Relaxed structures from a DFT study of atomic Zn adsorbed on Cu(111)

They can include metastable forms and reference structures, such as a clean host or a free molecule. Learned potentials proposed many of the starting structures, and made any amorphous part.

A slab (Cu64Zn), relaxed in rev-vdW-DF2 with the first 32 atoms held:
65
Lattice="10.2041 0 0 -5.102 8.837 0 0 0 22.5" pbc="T T F"
Cu 1.276 0.736 6
Cu 3.826 0.736 6
Cu 6.378 0.736 6
Cu 8.929 0.736 6
Cu 0 2.946 6
Cu 2.551 2.946 6
Cu 5.102 2.946 6
Cu 7.653 2.946 6
Cu -1.276 5.155 6
Cu 1.275 5.155 6
Cu 3.826 5.155 6
Cu 6.378 5.155 6
Cu -2.551 7.364 6
Cu 0 7.364 6
Cu 2.551 7.364 6
Cu 5.102 7.364 6
Cu 0 0 8.083
Cu 2.551 0 8.083
Cu 5.102 0 8.083
Cu 7.653 0 8.083
Cu -1.276 2.209 8.083
Cu 1.275 2.209 8.083
Cu 3.826 2.209 8.083
Cu 6.378 2.209 8.083
Cu -2.551 4.418 8.083
Cu 0 4.418 8.083
Cu 2.551 4.418 8.083
Cu 5.102 4.418 8.083
Cu -3.827 6.628 8.083
Cu -1.276 6.628 8.083
Cu 1.276 6.628 8.083
Cu 3.826 6.628 8.083
Cu -1.308 8.119 10.13
Cu -0.033 1.492 10.152
Cu 2.519 1.488 10.151
Cu 5.07 1.489 10.152
Cu 7.621 1.493 10.151
Cu -1.309 3.699 10.151
Cu 1.242 3.7 10.15
Cu 3.795 3.701 10.152
Cu 6.345 3.7 10.15
Cu -2.581 5.91 10.152
Cu -0.037 5.91 10.152
Cu 2.518 5.91 10.151
Cu 5.07 5.909 10.152
Cu -3.856 8.12 10.151
Cu 1.241 8.123 10.152
Cu 3.795 8.12 10.15
Cu 1.236 0.759 12.221
Cu 3.79 0.789 12.203
Cu 6.341 0.761 12.221
Cu 8.89 0.76 12.212
Cu -0.04 2.967 12.212
Cu 2.51 2.974 12.214
Cu 5.066 2.976 12.216
Cu 7.615 2.968 12.216
Cu -1.315 5.174 12.221
Cu 1.241 5.172 12.213
Cu 3.787 5.177 12.215
Cu 6.333 5.171 12.216
Cu -2.615 7.369 12.203
Cu -0.015 7.373 12.205
Cu 2.519 7.385 12.213
Cu 5.056 7.385 12.214
Zn -1.324 8.126 14.162

A slab (Cu64Zn), relaxed in rev-vdW-DF2 with the first 32 atoms held:
65
Lattice="10.2041 0 0 -5.102 8.837 0 0 0 22.5" pbc="T T F"
Cu 1.276 0.736 6
Cu 3.826 0.736 6
Cu 6.378 0.736 6
Cu 8.929 0.736 6
Cu 0 2.946 6
Cu 2.551 2.946 6
Cu 5.102 2.946 6
Cu 7.653 2.946 6
Cu -1.276 5.155 6
Cu 1.275 5.155 6
Cu 3.826 5.155 6
Cu 6.378 5.155 6
Cu -2.551 7.364 6
Cu 0 7.364 6
Cu 2.551 7.364 6
Cu 5.102 7.364 6
Cu 0 0 8.083
Cu 2.551 0 8.083
Cu 5.102 0 8.083
Cu 7.653 0 8.083
Cu -1.276 2.209 8.083
Cu 1.275 2.209 8.083
Cu 3.826 2.209 8.083
Cu 6.378 2.209 8.083
Cu -2.551 4.418 8.083
Cu 0 4.418 8.083
Cu 2.551 4.418 8.083
Cu 5.102 4.418 8.083
Cu -3.827 6.628 8.083
Cu -1.276 6.628 8.083
Cu 1.276 6.628 8.083
Cu 3.826 6.628 8.083
Cu -0.009 1.477 10.141
Cu 2.54 1.479 10.146
Cu 5.092 1.479 10.145
Cu 7.643 1.479 10.145
Cu 3.815 3.688 10.144
Cu 6.367 3.688 10.145
Cu -0.01 5.897 10.149
Cu 5.091 5.897 10.145
Cu -3.838 8.107 10.141
Cu 3.818 8.107 10.141
Cu -1.284 3.686 10.152
Cu 1.265 3.687 10.153
Cu -2.562 5.899 10.153
Cu 2.541 5.898 10.153
Cu -1.287 8.106 10.153
Cu 1.268 8.106 10.152
Cu 3.821 0.745 12.209
Cu 6.359 0.745 12.208
Cu 1.287 0.758 12.2
Cu 8.894 0.757 12.198
Cu -0.011 2.953 12.222
Cu 2.544 2.957 12.21
Cu 5.09 2.953 12.206
Cu 7.637 2.957 12.208
Cu -1.286 5.162 12.21
Cu 1.262 5.163 12.212
Cu 3.813 5.155 12.21
Cu 6.368 5.155 12.209
Cu 5.09 7.342 12.198
Cu -2.562 7.37 12.223
Cu -0.011 7.369 12.21
Cu 2.539 7.37 12.223
Zn 10.194 0.002 14.156
